Relaxed structures: Fm-3m RbCl(110) on Fm-3m BaO(100)

3 cells of RbCl(110) on 6 of BaO(100), with [1-1-2] along [011]; the film is strained by +3.1% and −2.8% in the plane and −0.5% along its normal. The learned potential PET-MAD placed the film on the substrate, for up to three pairs of terminations. DFT then relaxed up to 6 Å on each side of the interface, with the rest of the substrate held and the rest of the film rigid, and the same atoms of each slab alone.

The interface (42 Ba, 24 Cl, 42 O and 24 Rb atoms), relaxed in r2SCAN+rVV10:
132
Lattice="7.8013 0 0 0 11.702 0 0 0 50.4" pbc="T T F"
Ba -0.001 3.9 7.374
Ba 3.9 3.9 7.374
Ba -0.001 7.8 7.374
Ba 3.9 7.8 7.374
Ba -0.001 11.701 7.374
Ba 3.9 11.701 7.374
O 1.946 1.942 7.512
O 5.846 1.942 7.512
O 1.946 5.843 7.512
O 5.846 5.843 7.512
O 1.946 9.743 7.512
O 5.846 9.743 7.512
O 3.893 0.004 10.046
O 7.794 0.004 10.046
O 3.893 3.905 10.046
O 7.794 3.905 10.046
O 3.893 7.806 10.046
O 7.794 7.806 10.046
Ba 1.953 1.954 10.104
Ba 5.854 1.954 10.104
Ba 1.953 5.855 10.104
Ba 5.854 5.855 10.104
Ba 1.953 9.755 10.104
Ba 5.854 9.755 10.104
Ba 0 0 12.884
Ba 3.901 0 12.884
O 1.95 1.95 12.884
O 5.851 1.95 12.884
Ba 0 3.901 12.884
Ba 3.901 3.901 12.884
O 1.95 5.851 12.884
O 5.851 5.851 12.884
Ba 0 7.801 12.884
Ba 3.901 7.801 12.884
O 1.95 9.752 12.884
O 5.851 9.752 12.884
O 0 0 15.642
O 3.901 0 15.642
Ba 1.95 1.95 15.642
Ba 5.851 1.95 15.642
O 0 3.901 15.642
O 3.901 3.901 15.642
Ba 1.95 5.851 15.642
Ba 5.851 5.851 15.642
O 0 7.801 15.642
O 3.901 7.801 15.642
Ba 1.95 9.752 15.642
Ba 5.851 9.752 15.642
Ba 0 0 18.401
Ba 3.901 0 18.401
O 1.95 1.95 18.401
O 5.851 1.95 18.401
Ba 0 3.901 18.401
Ba 3.901 3.901 18.401
O 1.95 5.851 18.401
O 5.851 5.851 18.401
Ba 0 7.801 18.401
Ba 3.901 7.801 18.401
O 1.95 9.752 18.401
O 5.851 9.752 18.401
Ba 1.952 1.954 21.129
O 3.918 0.02 21.239
Ba 5.856 1.952 21.199
O 3.907 3.913 21.222
O 7.792 3.893 21.24
Ba 1.952 5.866 21.218
Ba 5.844 5.852 21.15
Ba 1.957 9.741 21.216
Ba 5.864 9.757 21.156
O 7.8 11.696 21.229
O 0.032 7.83 21.269
O 3.876 7.78 21.276
O 1.951 1.977 23.665
O 5.898 5.795 23.697
O 5.799 9.851 23.709
Ba 3.895 0.038 23.827
Ba 0.01 3.881 23.828
O 1.861 5.929 23.946
Ba 3.978 7.762 23.936
Ba 7.737 7.849 23.937
O 2.046 9.709 23.924
O 5.857 1.966 23.989
Ba 3.874 3.92 23.966
Ba 0.04 11.686 23.97
Rb 5.925 1.996 26.942
Rb 0.891 5.889 26.932
Cl 5.938 7.85 26.918
Rb 3.189 9.803 26.94
Cl 0.703 0.083 27.122
Cl 3.387 3.939 27.14
Cl 4.603 0.023 29.186
Cl 7.273 3.977 29.186
Rb 4.701 5.937 29.215
Cl 2.041 7.854 29.217
Rb 7.19 9.778 29.205
Rb 2.039 2.006 29.265
Cl 0.741 0.054 31.537
Rb 5.942 2.005 31.537
Cl 3.341 3.955 31.537
Rb 0.741 5.905 31.537
Cl 5.942 7.856 31.537
Rb 3.341 9.806 31.537
Cl 4.641 0.054 33.843
Rb 2.041 2.005 33.843
Cl 7.242 3.955 33.843
Rb 4.641 5.905 33.843
Cl 2.041 7.856 33.843
Rb 7.242 9.806 33.843
Cl 0.741 0.054 36.149
Rb 5.942 2.005 36.149
Cl 3.341 3.955 36.149
Rb 0.741 5.905 36.149
Cl 5.942 7.856 36.149
Rb 3.341 9.806 36.149
Cl 4.641 0.054 38.456
Rb 2.041 2.005 38.456
Cl 7.242 3.955 38.456
Rb 4.641 5.905 38.456
Cl 2.041 7.856 38.456
Rb 7.242 9.806 38.456
Cl 0.741 0.052 40.82
Rb 5.948 2.008 40.787
Cl 3.342 3.953 40.82
Rb 0.747 5.908 40.787
Cl 5.942 7.853 40.82
Rb 3.347 9.809 40.787
Cl 4.646 0.058 42.996
Rb 2.039 2.002 42.991
Cl 7.247 3.959 42.996
Rb 4.639 5.903 42.991
Cl 2.046 7.86 42.996
Rb 7.24 9.803 42.991

The strained slab of Fm-3m RbCl(110) alone (24 Cl and 24 Rb atoms), relaxed in r2SCAN+rVV10:
48
Lattice="7.8013 0 0 0 11.702 0 0 0 30.24" pbc="T T F"
Cl 0.744 0.064 7.114
Rb 5.946 2.016 7.144
Cl 3.344 3.963 7.114
Rb 0.744 5.917 7.144
Cl 5.946 7.863 7.113
Rb 3.345 9.818 7.142
Cl 4.645 0.066 9.319
Rb 2.044 2.014 9.321
Cl 7.246 3.967 9.32
Rb 4.645 5.916 9.32
Cl 2.044 7.867 9.317
Rb 7.244 9.815 9.323
Cl 0.744 0.065 11.669
Rb 5.945 2.015 11.669
Cl 3.344 3.966 11.669
Rb 0.744 5.916 11.669
Cl 5.945 7.866 11.669
Rb 3.344 9.817 11.669
Cl 4.644 0.065 13.975
Rb 2.044 2.015 13.975
Cl 7.245 3.966 13.975
Rb 4.644 5.916 13.975
Cl 2.044 7.866 13.975
Rb 7.245 9.817 13.975
Cl 0.744 0.065 16.281
Rb 5.945 2.015 16.281
Cl 3.344 3.966 16.281
Rb 0.744 5.916 16.281
Cl 5.945 7.866 16.281
Rb 3.344 9.817 16.281
Cl 4.644 0.065 18.587
Rb 2.044 2.015 18.587
Cl 7.245 3.966 18.587
Rb 4.644 5.916 18.587
Cl 2.044 7.866 18.587
Rb 7.245 9.817 18.587
Rb 5.951 2.018 20.918
Rb 0.75 5.919 20.918
Rb 3.35 9.82 20.918
Cl 0.744 0.063 20.951
Cl 3.345 3.963 20.951
Cl 5.945 7.864 20.951
Cl 4.649 0.069 23.127
Rb 2.042 2.013 23.122
Cl 7.25 3.97 23.127
Rb 4.642 5.913 23.122
Cl 2.049 7.871 23.127
Rb 7.243 9.814 23.122
